Relaxed structures from a DFT study of an adatom of Au on free-standing monolayer 1T-HfSe2

They can include metastable forms and reference structures, such as a clean host or a free molecule. Learned potentials proposed many of the starting structures, and made any amorphous part.

A slab (AuHf36Se72, charge +1), relaxed in HSE06:
109
Lattice="22.623 0 0 -11.3115 19.5921 0 0 0 19" pbc="T T F"
Se 5.686 1.1 7.544
Se 1.981 1.156 7.527
Se 3.821 4.38 7.53
Se 7.581 4.371 7.549
Se 5.677 7.627 7.547
Se 9.45 1.098 7.555
Se 13.225 1.093 7.634
Se 11.355 4.363 7.6
Se -1.915 7.589 7.615
Se 1.872 7.609 7.564
Se 9.46 7.641 7.591
Se 13.222 7.628 7.632
Se 16.97 7.602 7.649
Se -3.791 10.871 7.591
Se -0.024 10.874 7.557
Se 3.771 10.889 7.561
Se 7.556 10.891 7.601
Se 15.071 10.897 7.63
Se -5.685 14.141 7.592
Se -1.903 14.14 7.556
Se 1.879 14.154 7.574
Se 5.661 14.178 7.646
Se -7.572 17.408 7.624
Se -3.775 17.409 7.554
Se 0.012 17.414 7.57
Se -0.041 4.303 7.678
Se 15.124 4.333 7.683
Se 18.851 4.307 7.737
Se 11.32 10.927 7.653
Se 13.158 14.186 7.684
Se 3.798 17.42 7.664
Se 9.41 14.194 7.75
Se 11.206 17.445 7.847
Se 17.058 1.026 7.861
Se 20.673 1.005 7.928
Se 7.576 17.481 7.899
Hf 3.909 0.006 9.145
Hf 0.263 0.121 9.052
Hf 5.732 3.284 9.117
Hf 9.457 3.275 9.124
Hf 2.028 3.387 9.099
Hf -0.007 6.548 9.147
Hf 7.569 6.542 9.123
Hf 3.812 6.596 9.109
Hf -1.895 9.798 9.141
Hf 1.868 9.801 9.098
Hf 5.66 9.807 9.121
Hf 3.741 13.046 9.134
Hf -3.772 13.056 9.135
Hf -0.012 13.058 9.111
Hf -5.643 16.314 9.125
Hf -1.887 16.316 9.107
Hf -3.704 19.59 9.097
Hf 0.024 19.586 9.138
Hf 13.192 3.266 9.204
Hf 11.326 6.538 9.167
Hf 15.084 6.534 9.219
Hf 18.842 6.536 9.232
Hf -5.658 9.797 9.179
Hf 9.433 9.79 9.18
Hf 13.202 9.795 9.195
Hf 7.511 13.021 9.209
Hf -7.539 13.061 9.189
Hf 1.859 16.321 9.156
Hf 3.762 19.588 9.247
Hf 16.93 3.257 9.309
Hf 20.707 3.287 9.314
Hf 11.318 13.042 9.272
Hf -9.411 16.325 9.266
Hf 5.593 16.291 9.269
Hf 9.362 16.232 9.419
Hf 7.52 19.525 9.629
Se 3.836 2.212 10.665
Se 7.566 2.174 10.671
Se 11.289 2.166 10.714
Se 9.423 5.439 10.694
Se 1.932 5.471 10.684
Se 5.674 5.456 10.664
Se -3.762 8.737 10.741
Se 0.01 8.72 10.691
Se 3.76 8.71 10.675
Se 7.526 8.699 10.696
Se 11.309 8.702 10.738
Se 5.6 11.925 10.719
Se -5.644 11.987 10.725
Se -1.888 11.975 10.688
Se 1.858 11.956 10.678
Se -3.763 15.241 10.683
Se -0.031 15.219 10.686
Se -5.611 18.509 10.693
Se -1.899 18.492 10.677
Se 1.809 18.474 10.742
Se -9.352 18.585 10.732
Se 15.029 2.175 10.819
Se 13.181 5.449 10.752
Se -1.858 5.505 10.791
Se 16.958 5.478 10.809
Se 15.086 8.724 10.756
Se 9.405 11.94 10.772
Se 13.221 11.967 10.778
Se 3.693 15.185 10.752
Se -7.497 15.253 10.755
Se 0.158 2.368 10.851
Se 7.422 15.1 10.855
Se 11.361 15.225 10.86
Se 5.452 18.43 10.916
Se 18.833 2.262 10.956
Se 8.837 18.01 11.436
Au 21.57 0.325 11.473

A slab (AuHf36Se72, net moment 1 μB), relaxed in HSE06:
109
Lattice="22.623 0 0 -11.3115 19.5921 0 0 0 19" pbc="T T F"
Se 9.426 1.067 7.631
Se 3.756 4.344 7.64
Se 7.533 4.34 7.599
Se 11.321 4.34 7.598
Se 15.099 4.346 7.639
Se 5.641 7.619 7.597
Se 9.428 7.62 7.574
Se 13.215 7.621 7.6
Se 3.753 10.896 7.627
Se 7.535 10.9 7.598
Se 11.322 10.901 7.602
Se 15.102 10.898 7.635
Se 9.429 14.169 7.643
Se 5.627 1.064 7.671
Se 13.227 1.065 7.665
Se -1.884 7.596 7.723
Se 1.851 7.606 7.665
Se 17.004 7.607 7.668
Se -3.759 10.884 7.666
Se -0.011 10.883 7.663
Se -5.652 14.162 7.67
Se -1.886 14.151 7.661
Se 1.882 14.162 7.662
Se 5.652 14.188 7.665
Se 13.205 14.189 7.674
Se -7.561 17.428 7.731
Se -3.778 17.407 7.668
Se 0.007 17.407 7.664
Se 3.793 17.428 7.721
Se 1.821 1.046 7.809
Se 17.036 1.047 7.804
Se -0.068 4.317 7.805
Se 18.925 4.318 7.805
Se 7.541 17.494 7.806
Se 11.318 17.494 7.811
Se 20.741 1.089 7.966
Hf 7.543 6.532 9.136
Hf 11.312 6.532 9.136
Hf 9.427 9.796 9.137
Hf 7.547 0.002 9.21
Hf 11.31 0.002 9.207
Hf 1.932 3.293 9.226
Hf 5.674 3.267 9.197
Hf 9.428 3.269 9.155
Hf 13.183 3.267 9.193
Hf 16.924 3.291 9.222
Hf 3.781 6.545 9.194
Hf 15.075 6.544 9.195
Hf -5.658 9.799 9.21
Hf -1.884 9.799 9.237
Hf 1.89 9.8 9.204
Hf 5.659 9.795 9.152
Hf 13.196 9.795 9.158
Hf 7.534 13.047 9.195
Hf 11.32 13.047 9.201
Hf -7.539 13.058 9.213
Hf -3.768 13.063 9.222
Hf 0.001 13.063 9.218
Hf 3.771 13.059 9.203
Hf -5.653 16.326 9.243
Hf -1.884 16.327 9.221
Hf 1.884 16.327 9.235
Hf 9.427 16.274 9.227
Hf 3.792 0.003 9.301
Hf 15.065 0.003 9.293
Hf -3.781 6.546 9.295
Hf 0.013 6.548 9.294
Hf -9.417 16.309 9.303
Hf 5.649 16.311 9.294
Hf -1.882 3.306 9.484
Hf -11.274 19.573 9.487
Hf 7.51 19.573 9.486
Se 7.563 2.191 10.745
Se 11.294 2.191 10.743
Se 5.682 5.459 10.731
Se 9.428 5.453 10.698
Se 13.173 5.457 10.73
Se 3.793 8.72 10.741
Se 7.55 8.704 10.697
Se 11.304 8.703 10.699
Se 15.062 8.718 10.746
Se 5.657 11.95 10.742
Se 9.426 11.944 10.732
Se 13.197 11.949 10.748
Se 3.828 2.207 10.8
Se 15.028 2.205 10.795
Se 1.939 5.479 10.797
Se 16.917 5.476 10.796
Se -3.781 8.741 10.807
Se 0.015 8.742 10.805
Se -5.657 11.971 10.774
Se -1.882 11.983 10.784
Se 1.891 11.971 10.767
Se -7.517 15.211 10.813
Se -3.759 15.234 10.787
Se -0.005 15.234 10.783
Se 3.749 15.21 10.804
Se 7.537 15.177 10.797
Se 11.315 15.177 10.802
Se -5.618 18.5 10.811
Se -1.883 18.509 10.771
Se 1.851 18.499 10.804
Se -1.883 5.519 10.929
Se -9.361 18.468 10.936
Se 5.589 18.466 10.928
Se 0.265 2.333 11.065
Se 18.59 2.327 11.06
Se 9.422 18.201 11.064
Au 20.743 1.09 11.426

A slab (AuHf36Se72, net moment 1 μB), relaxed in HSE06:
109
Lattice="22.623 0 0 -11.3115 19.5921 0 0 0 19" pbc="T T F"
Se 5.652 1.096 7.314
Se 9.424 1.095 7.281
Se 13.2 1.095 7.281
Se 16.972 1.096 7.315
Se 0 4.321 7.322
Se 3.776 4.346 7.314
Se 7.532 4.348 7.298
Se 15.092 4.349 7.299
Se 18.848 4.347 7.315
Se 11.312 4.357 7.29
Se -1.883 7.606 7.28
Se 1.883 7.605 7.278
Se 5.661 7.614 7.281
Se 9.429 7.618 7.291
Se 13.195 7.619 7.291
Se 16.963 7.614 7.283
Se -3.776 10.882 7.264
Se 0 10.88 7.255
Se 3.776 10.882 7.262
Se 7.549 10.884 7.283
Se 11.312 10.896 7.301
Se 15.075 10.884 7.284
Se 9.437 14.15 7.317
Se 13.188 14.149 7.318
Se -5.667 14.158 7.282
Se -1.89 14.152 7.256
Se 1.89 14.152 7.255
Se 5.668 14.159 7.28
Se -7.569 17.431 7.324
Se -3.783 17.42 7.28
Se 0 17.421 7.262
Se 3.785 17.42 7.28
Se 7.57 17.431 7.324
Se 1.848 1.066 7.395
Se 20.776 1.066 7.395
Se 11.313 17.458 7.397
Hf 11.312 0.003 8.83
Hf 9.43 3.267 8.848
Hf 13.194 3.267 8.848
Hf -3.774 6.543 8.847
Hf 3.775 6.543 8.845
Hf 7.545 6.533 8.848
Hf 11.312 6.531 8.85
Hf 15.079 6.533 8.849
Hf -1.885 9.798 8.817
Hf 1.886 9.798 8.816
Hf 5.658 9.795 8.83
Hf 9.427 9.792 8.85
Hf 16.965 9.795 8.833
Hf -7.532 13.052 8.85
Hf -3.769 13.06 8.819
Hf 0 13.062 8.807
Hf 3.77 13.061 8.816
Hf 7.533 13.052 8.848
Hf -1.883 16.326 8.817
Hf 1.884 16.326 8.816
Hf -3.757 19.589 8.847
Hf 3.758 19.589 8.846
Hf 3.811 0.015 8.885
Hf 18.814 0.015 8.886
Hf 1.918 3.291 8.885
Hf 5.667 3.272 8.887
Hf 16.957 3.272 8.887
Hf 20.705 3.292 8.885
Hf 0 6.53 8.85
Hf 13.197 9.792 8.851
Hf 11.312 13.048 8.891
Hf -5.656 16.327 8.853
Hf 5.657 16.328 8.852
Hf 9.42 16.286 8.888
Hf 13.204 16.285 8.888
Hf 0.001 0 8.961
Se 7.557 2.171 10.416
Se 11.312 2.17 10.403
Se 15.067 2.171 10.416
Se 9.427 5.443 10.407
Se 13.196 5.442 10.408
Se -1.895 5.479 10.423
Se 1.896 5.479 10.422
Se 5.658 5.458 10.416
Se 16.966 5.458 10.417
Se -3.764 8.722 10.392
Se 0.001 8.721 10.385
Se 3.766 8.722 10.389
Se 7.535 8.711 10.404
Se 11.311 8.706 10.409
Se 15.089 8.71 10.405
Se -5.639 11.969 10.393
Se -1.879 11.976 10.371
Se 1.881 11.975 10.37
Se 5.64 11.969 10.391
Se 9.413 11.963 10.419
Se 13.21 11.963 10.419
Se -7.514 15.211 10.425
Se -3.757 15.232 10.387
Se 0.001 15.233 10.371
Se 3.759 15.231 10.385
Se 7.515 15.211 10.425
Se -5.618 18.495 10.423
Se -1.874 18.492 10.39
Se 1.875 18.492 10.39
Se 5.619 18.495 10.424
Se 3.783 2.184 10.459
Se 18.841 2.185 10.459
Se 0 2.348 10.519
Se 11.312 15.225 10.462
Se -9.276 18.418 10.522
Se 9.279 18.42 10.521
Au 0.004 -0.001 11.745

A slab (AuHf36Se72, charge -1), relaxed in r2SCAN+rVV10:
109
Lattice="22.5286 0 0 -11.2643 19.5103 0 0 0 19" pbc="T T F"
Se 9.387 1.061 7.717
Se 3.724 4.319 7.748
Se 7.5 4.319 7.685
Se 11.275 4.319 7.685
Se 15.05 4.319 7.748
Se 5.613 7.588 7.685
Se 9.387 7.588 7.656
Se 13.162 7.588 7.686
Se 3.734 10.852 7.718
Se 7.5 10.858 7.686
Se 11.274 10.858 7.686
Se 15.04 10.852 7.718
Se -1.877 14.092 7.745
Se 5.596 1.057 7.76
Se 13.178 1.057 7.76
Se -1.877 7.558 7.824
Se 1.836 7.571 7.76
Se 16.938 7.57 7.76
Se -3.744 10.834 7.753
Se -0.01 10.835 7.753
Se -5.632 14.103 7.753
Se 1.877 14.104 7.753
Se 5.627 14.136 7.761
Se 9.387 14.127 7.751
Se 13.147 14.136 7.761
Se -3.764 17.337 7.753
Se 0.011 17.337 7.753
Se -7.536 17.359 7.824
Se 3.782 17.359 7.824
Se 1.808 1.05 7.923
Se 16.966 1.049 7.922
Se -0.065 4.294 7.922
Se 18.84 4.294 7.922
Se 7.515 17.422 7.923
Se 11.26 17.422 7.924
Se 20.651 1.084 8.027
Hf 9.387 3.256 9.238
Hf 7.508 6.502 9.214
Hf 11.268 6.502 9.214
Hf 5.635 9.754 9.238
Hf 9.388 9.76 9.214
Hf 13.14 9.754 9.238
Hf 7.509 0.011 9.298
Hf 11.266 0.012 9.298
Hf 5.63 3.256 9.281
Hf 13.145 3.256 9.281
Hf 3.758 6.5 9.281
Hf 15.019 6.498 9.282
Hf 16.888 9.749 9.299
Hf -1.878 9.753 9.327
Hf 1.886 9.751 9.298
Hf -3.757 13.006 9.301
Hf 0.003 13.006 9.301
Hf 3.764 13.005 9.298
Hf 7.513 13.008 9.283
Hf 11.261 13.008 9.283
Hf 15.01 13.004 9.298
Hf -5.636 16.261 9.327
Hf -1.878 16.263 9.301
Hf 1.878 16.261 9.328
Hf 3.762 0.006 9.401
Hf 15.014 0.005 9.401
Hf 1.888 3.26 9.377
Hf 16.887 3.256 9.377
Hf 0.008 6.509 9.401
Hf 18.767 6.506 9.401
Hf 9.386 16.245 9.378
Hf 5.632 16.253 9.402
Hf 13.14 16.253 9.4
Hf -1.877 3.273 9.602
Hf -11.246 19.503 9.603
Hf 7.495 19.503 9.603
Se 7.534 2.184 10.828
Se 11.241 2.184 10.828
Se 5.662 5.437 10.819
Se 9.387 5.432 10.778
Se 13.112 5.437 10.819
Se 3.78 8.685 10.828
Se 7.52 8.666 10.778
Se 11.254 8.666 10.778
Se 14.994 8.685 10.829
Se 5.633 11.895 10.829
Se 9.387 11.889 10.82
Se 13.141 11.896 10.829
Se 3.839 2.186 10.907
Se 14.936 2.186 10.906
Se 1.935 5.484 10.907
Se 16.84 5.484 10.907
Se -3.767 8.714 10.898
Se 0.013 8.714 10.898
Se -5.635 11.922 10.854
Se -1.877 11.937 10.866
Se 1.88 11.922 10.854
Se -7.479 15.144 10.898
Se 3.725 15.144 10.898
Se 7.483 15.095 10.908
Se 11.292 15.095 10.908
Se -3.743 15.169 10.865
Se -0.011 15.169 10.866
Se -5.59 18.417 10.897
Se -1.878 18.431 10.853
Se 1.835 18.418 10.898
Se -1.877 5.498 11.041
Se -9.318 18.388 11.041
Se 5.564 18.388 11.041
Se 0.328 2.357 11.228
Se 18.447 2.356 11.228
Se 9.387 18.053 11.228
Au 20.652 1.087 11.344

A slab (AuHf36Se72, charge -1), relaxed in r2SCAN+rVV10:
109
Lattice="22.5286 0 0 -11.2643 19.5103 0 0 0 19" pbc="T T F"
Se 9.379 1.082 7.094
Se 13.152 1.084 7.096
Se 7.482 4.32 7.113
Se 11.267 4.335 7.092
Se 15.05 4.322 7.123
Se -1.869 7.573 7.12
Se 1.867 7.572 7.113
Se 5.626 7.581 7.094
Se 9.388 7.589 7.091
Se 13.148 7.59 7.098
Se 16.905 7.583 7.109
Se -3.756 10.838 7.095
Se -0.002 10.833 7.085
Se 3.755 10.838 7.082
Se 7.514 10.848 7.095
Se 15.02 10.848 7.108
Se 11.268 10.872 7.12
Se -5.64 14.105 7.117
Se -1.883 14.092 7.084
Se 1.88 14.093 7.079
Se 5.642 14.106 7.106
Se -3.773 17.342 7.111
Se 0 17.343 7.082
Se 3.773 17.344 7.107
Se 5.6 1.074 7.163
Se 16.93 1.077 7.167
Se -0.001 4.309 7.17
Se 3.73 4.314 7.164
Se 18.8 4.316 7.173
Se 9.398 14.124 7.164
Se 13.138 14.123 7.17
Se -7.533 17.356 7.168
Se 7.536 17.358 7.163
Se 1.761 1.018 7.392
Se 20.769 1.02 7.394
Se 11.267 17.478 7.392
Hf 11.265 0.004 8.641
Hf 9.384 3.25 8.644
Hf 13.148 3.25 8.649
Hf 7.506 6.501 8.644
Hf 11.266 6.504 8.644
Hf 1.88 9.753 8.645
Hf 5.636 9.754 8.641
Hf 9.388 9.761 8.647
Hf 0.001 13.007 8.633
Hf 3.759 13.007 8.64
Hf -1.879 16.262 8.644
Hf 1.88 16.262 8.64
Hf 5.616 3.242 8.72
Hf 16.915 3.242 8.73
Hf -3.746 6.499 8.683
Hf 0.001 6.491 8.702
Hf 3.749 6.499 8.67
Hf 15.025 6.501 8.657
Hf -5.634 9.754 8.658
Hf -1.878 9.753 8.653
Hf 13.143 9.761 8.656
Hf -7.509 13.016 8.68
Hf -3.757 13.008 8.652
Hf 7.51 13.016 8.668
Hf 11.265 13.028 8.726
Hf -5.643 16.266 8.699
Hf 5.644 16.266 8.691
Hf -3.762 19.507 8.669
Hf 3.763 19.507 8.67
Hf -1.87 3.251 8.777
Hf 1.872 3.251 8.772
Hf -9.384 16.265 8.774
Hf 9.385 16.265 8.769
Hf -7.513 19.506 8.77
Hf 7.515 19.506 8.771
Hf 0.001 0 9.236
Se 7.535 2.166 10.23
Se 11.264 2.166 10.203
Se 14.994 2.163 10.235
Se 5.644 5.442 10.23
Se 9.389 5.421 10.201
Se 13.137 5.42 10.207
Se 16.887 5.441 10.242
Se -3.753 8.692 10.22
Se 0.004 8.698 10.218
Se 3.758 8.691 10.206
Se 7.509 8.672 10.202
Se 11.262 8.668 10.205
Se 15.019 8.672 10.216
Se -5.614 11.916 10.218
Se -1.868 11.929 10.2
Se 1.875 11.928 10.193
Se 5.617 11.914 10.204
Se 9.371 11.904 10.232
Se 13.155 11.905 10.24
Se -3.73 15.165 10.216
Se 0.002 15.17 10.193
Se 3.734 15.162 10.207
Se -1.859 18.419 10.206
Se 1.861 18.417 10.204
Se 3.788 2.187 10.328
Se 18.744 2.184 10.334
Se -1.89 5.486 10.283
Se 1.897 5.487 10.277
Se -7.459 15.13 10.28
Se 7.459 15.128 10.271
Se 11.264 15.141 10.331
Se -5.565 18.409 10.275
Se 5.567 18.405 10.272
Se 0.003 2.442 10.455
Se -9.147 18.291 10.453
Se 9.149 18.288 10.451
Au 22.526 -0.002 11.921

A slab (AuHf36Se72, charge -1, net moment 2 μB), relaxed in r2SCAN+rVV10:
109
Lattice="22.5286 0 0 -11.2643 19.5103 0 0 0 19" pbc="T T F"
Se 7.505 4.328 7.637
Se 11.274 4.327 7.646
Se 5.62 7.589 7.643
Se 9.389 7.589 7.626
Se 13.155 7.585 7.648
Se 7.504 10.855 7.644
Se 11.269 10.853 7.641
Se 5.605 1.065 7.694
Se 9.39 1.07 7.665
Se 13.172 1.065 7.709
Se 3.737 4.33 7.672
Se 15.036 4.326 7.684
Se 1.845 7.572 7.7
Se 16.928 7.568 7.705
Se -3.747 10.834 7.681
Se -0.008 10.836 7.684
Se 15.033 10.846 7.66
Se 3.74 10.85 7.662
Se -5.633 14.1 7.684
Se -1.876 14.09 7.679
Se 1.879 14.103 7.693
Se 5.63 14.126 7.708
Se 9.384 14.111 7.687
Se 13.142 14.123 7.698
Se -3.762 17.339 7.681
Se 0.012 17.339 7.688
Se -7.533 17.356 7.739
Se 1.812 1.051 7.834
Se 16.956 1.051 7.848
Se -0.063 4.304 7.829
Se 18.832 4.302 7.839
Se -1.88 7.561 7.755
Se 3.778 17.359 7.758
Se 7.508 17.418 7.839
Se 11.26 17.418 7.833
Se 20.649 1.08 7.988
Hf 7.513 0.004 9.232
Hf 11.26 0.005 9.241
Hf 5.647 3.258 9.228
Hf 9.389 3.256 9.199
Hf 13.129 3.258 9.242
Hf 3.763 6.52 9.231
Hf 7.511 6.507 9.184
Hf 11.263 6.507 9.189
Hf 15.012 6.514 9.242
Hf -5.637 9.76 9.236
Hf 1.88 9.762 9.236
Hf 5.632 9.755 9.198
Hf 9.386 9.757 9.188
Hf 13.142 9.752 9.199
Hf -7.51 13.005 9.233
Hf -3.754 13.007 9.234
Hf -0.002 13.007 9.24
Hf 3.754 13.007 9.242
Hf 7.499 12.994 9.241
Hf 11.272 12.992 9.236
Hf -1.878 16.26 9.235
Hf 3.777 0.003 9.316
Hf 14.997 0.003 9.336
Hf 1.923 3.281 9.267
Hf 16.853 3.275 9.284
Hf 0.012 6.526 9.327
Hf 18.759 6.524 9.333
Hf -1.878 9.758 9.259
Hf 5.624 16.246 9.334
Hf 9.385 16.206 9.272
Hf 13.147 16.244 9.318
Hf -5.632 16.257 9.253
Hf 1.875 16.257 9.268
Hf -1.877 3.307 9.494
Hf -11.223 19.494 9.502
Hf 7.469 19.493 9.509
Se 9.385 5.43 10.746
Se 7.514 8.67 10.75
Se 3.815 2.192 10.831
Se 7.526 2.178 10.779
Se 11.241 2.179 10.789
Se 14.956 2.193 10.848
Se 5.654 5.435 10.769
Se 13.117 5.437 10.78
Se 1.928 5.465 10.832
Se 16.846 5.467 10.843
Se -3.766 8.713 10.839
Se 0.009 8.711 10.839
Se 3.77 8.686 10.784
Se 11.258 8.671 10.75
Se 15.001 8.69 10.788
Se -5.633 11.927 10.791
Se -1.88 11.939 10.801
Se 1.875 11.924 10.796
Se 5.628 11.904 10.785
Se 9.387 11.899 10.776
Se 13.145 11.907 10.779
Se 3.727 15.149 10.845
Se 7.501 15.116 10.844
Se 11.275 15.117 10.838
Se -7.484 15.15 10.83
Se -3.748 15.172 10.802
Se -0.014 15.171 10.808
Se -5.597 18.422 10.825
Se -1.882 18.429 10.793
Se 1.836 18.422 10.841
Se -9.319 18.392 10.949
Se -1.876 5.494 10.958
Se 5.565 18.391 10.964
Se 0.282 2.33 11.107
Se 18.496 2.33 11.122
Se 9.388 18.124 11.105
Au 20.653 1.1 11.374

A slab (AuHf36Se72, charge -1), relaxed in HSE06:
109
Lattice="22.623 0 0 -11.3115 19.5921 0 0 0 19" pbc="T T F"
Se 9.426 7.621 7.63
Se 5.618 1.061 7.736
Se 9.426 1.065 7.692
Se 13.235 1.06 7.735
Se 3.739 4.337 7.722
Se 7.53 4.337 7.659
Se 11.322 4.337 7.658
Se 15.114 4.337 7.72
Se 1.842 7.603 7.736
Se 5.635 7.621 7.66
Se 13.218 7.621 7.659
Se 17.012 7.603 7.735
Se -3.759 10.882 7.731
Se -0.011 10.882 7.731
Se 3.749 10.899 7.692
Se 7.531 10.905 7.66
Se 11.322 10.905 7.66
Se 15.104 10.899 7.693
Se -5.654 14.164 7.732
Se -1.885 14.151 7.725
Se 1.884 14.164 7.731
Se 5.65 14.199 7.736
Se 9.427 14.188 7.723
Se 13.204 14.198 7.737
Se -3.78 17.409 7.731
Se 0.01 17.409 7.731
Se -1.885 7.591 7.8
Se -7.567 17.432 7.801
Se 3.797 17.432 7.8
Se 1.811 1.048 7.899
Se 17.043 1.048 7.898
Se -0.073 4.311 7.898
Se 18.927 4.311 7.898
Se 7.543 17.503 7.899
Se 11.31 17.503 7.899
Se 20.737 1.09 8.011
Hf 9.427 3.269 9.213
Hf 7.538 6.53 9.188
Hf 11.316 6.53 9.187
Hf 5.658 9.796 9.213
Hf 9.427 9.802 9.188
Hf 13.195 9.796 9.213
Hf 7.539 0.012 9.275
Hf 11.315 0.012 9.274
Hf 1.887 3.269 9.347
Hf 5.649 3.269 9.255
Hf 13.205 3.269 9.253
Hf 16.967 3.267 9.347
Hf 3.77 6.525 9.255
Hf 15.084 6.524 9.253
Hf -1.885 9.794 9.307
Hf 1.893 9.791 9.274
Hf 16.96 9.79 9.275
Hf -3.773 13.061 9.282
Hf 0.003 13.061 9.282
Hf 3.781 13.061 9.274
Hf 7.546 13.068 9.255
Hf 11.306 13.068 9.256
Hf 15.072 13.06 9.276
Hf -5.659 16.33 9.308
Hf -1.885 16.332 9.282
Hf 1.888 16.33 9.307
Hf 9.426 16.326 9.348
Hf 3.772 0.007 9.378
Hf 15.083 0.007 9.377
Hf 0.005 6.531 9.377
Hf 18.848 6.53 9.377
Hf 5.66 16.326 9.378
Hf 13.193 16.325 9.378
Hf 0.007 -0.001 9.594
Hf 18.849 -0.001 9.595
Hf -1.884 3.274 9.593
Se 7.565 2.195 10.803
Se 11.289 2.195 10.802
Se 5.685 5.46 10.793
Se 9.427 5.456 10.752
Se 13.169 5.46 10.792
Se 3.796 8.721 10.803
Se 7.552 8.703 10.752
Se 11.301 8.702 10.752
Se 15.057 8.721 10.803
Se 5.658 11.947 10.803
Se 9.426 11.941 10.794
Se 13.195 11.946 10.804
Se -5.66 11.972 10.832
Se -1.885 11.987 10.847
Se 1.89 11.972 10.831
Se -3.759 15.234 10.847
Se -0.01 15.234 10.847
Se -1.885 18.511 10.831
Se 3.852 2.197 10.881
Se 15.001 2.197 10.88
Se 1.942 5.505 10.881
Se 16.911 5.505 10.88
Se -3.784 8.749 10.875
Se 0.014 8.749 10.875
Se -7.513 15.208 10.876
Se 3.743 15.208 10.876
Se 7.517 15.16 10.882
Se 11.337 15.16 10.882
Se -5.613 18.497 10.876
Se 1.844 18.497 10.875
Se -1.885 5.526 11.021
Se -9.355 18.464 11.023
Se 5.584 18.464 11.023
Se 0.328 2.367 11.204
Se 18.526 2.367 11.204
Se 9.426 18.129 11.204
Au 20.739 1.091 11.37

A slab (AuHf36Se72, charge -1), relaxed in HSE06:
109
Lattice="22.623 0 0 -11.3115 19.5921 0 0 0 19" pbc="T T F"
Se 9.414 1.084 7.025
Se 13.207 1.083 7.025
Se 7.509 4.336 7.044
Se 11.311 4.349 7.015
Se 15.112 4.335 7.043
Se -1.876 7.601 7.04
Se 1.875 7.601 7.04
Se 5.646 7.611 7.024
Se 9.422 7.621 7.015
Se 13.199 7.62 7.015
Se 16.976 7.611 7.024
Se -3.771 10.885 7.01
Se 0 10.879 7.007
Se 3.77 10.884 7.011
Se 7.542 10.896 7.025
Se 11.311 10.92 7.043
Se 15.079 10.896 7.024
Se -5.667 14.168 7.041
Se -1.891 14.153 7.008
Se 1.89 14.152 7.008
Se 5.666 14.168 7.041
Se -3.792 17.415 7.041
Se -0.001 17.415 7.011
Se 3.791 17.415 7.041
Se 5.614 1.074 7.102
Se 17.008 1.074 7.102
Se 0 4.321 7.108
Se 3.738 4.325 7.102
Se 18.885 4.325 7.102
Se 9.434 14.192 7.102
Se 13.188 14.192 7.102
Se -7.57 17.431 7.109
Se 7.569 17.431 7.109
Se 1.748 1.009 7.367
Se 20.874 1.009 7.367
Se 11.311 17.573 7.367
Hf 11.311 0.002 8.571
Hf 9.42 3.262 8.573
Hf 13.202 3.262 8.573
Hf -3.762 6.523 8.603
Hf 0 6.516 8.63
Hf 3.761 6.523 8.603
Hf 7.535 6.527 8.573
Hf 11.311 6.53 8.565
Hf 15.087 6.527 8.573
Hf -1.887 9.792 8.571
Hf 1.886 9.793 8.572
Hf 5.658 9.794 8.57
Hf 9.426 9.802 8.573
Hf 13.196 9.802 8.573
Hf 16.964 9.794 8.57
Hf -7.543 13.073 8.604
Hf -3.775 13.062 8.572
Hf -0.001 13.061 8.557
Hf 3.774 13.062 8.572
Hf 7.542 13.073 8.604
Hf -5.669 16.334 8.631
Hf -1.888 16.33 8.572
Hf 1.887 16.329 8.572
Hf 5.667 16.334 8.631
Hf -3.783 19.587 8.604
Hf 3.781 19.587 8.604
Hf -1.873 3.257 8.721
Hf 1.872 3.257 8.72
Hf 5.635 3.253 8.654
Hf 16.987 3.253 8.653
Hf 11.311 13.084 8.654
Hf -9.428 16.341 8.721
Hf 9.426 16.341 8.721
Hf -7.555 19.585 8.721
Hf 7.554 19.585 8.721
Hf 0 0 9.278
Se 11.311 2.176 10.13
Se 9.43 5.444 10.127
Se 13.192 5.444 10.127
Se -3.773 8.728 10.136
Se -0.001 8.737 10.142
Se 3.772 8.728 10.136
Se 7.54 8.708 10.13
Se 11.311 8.702 10.127
Se 15.082 8.707 10.13
Se -5.639 11.96 10.136
Se -1.88 11.976 10.122
Se 1.878 11.976 10.122
Se 5.638 11.961 10.137
Se -3.746 15.223 10.143
Se -0.001 15.231 10.122
Se 3.744 15.223 10.143
Se -1.867 18.495 10.137
Se 1.866 18.495 10.137
Se 7.567 2.175 10.163
Se 15.055 2.175 10.163
Se -1.903 5.516 10.213
Se 1.902 5.516 10.213
Se 5.667 5.466 10.163
Se 16.955 5.466 10.163
Se 9.411 11.95 10.163
Se 13.211 11.95 10.163
Se -7.486 15.186 10.213
Se 7.485 15.186 10.214
Se -5.584 18.481 10.214
Se 5.583 18.481 10.213
Se 3.809 2.199 10.272
Se 18.813 2.199 10.271
Se 11.311 15.192 10.272
Se -0.001 2.47 10.416
Se -9.173 18.357 10.417
Se 9.172 18.357 10.417
Au -0.001 0 11.993
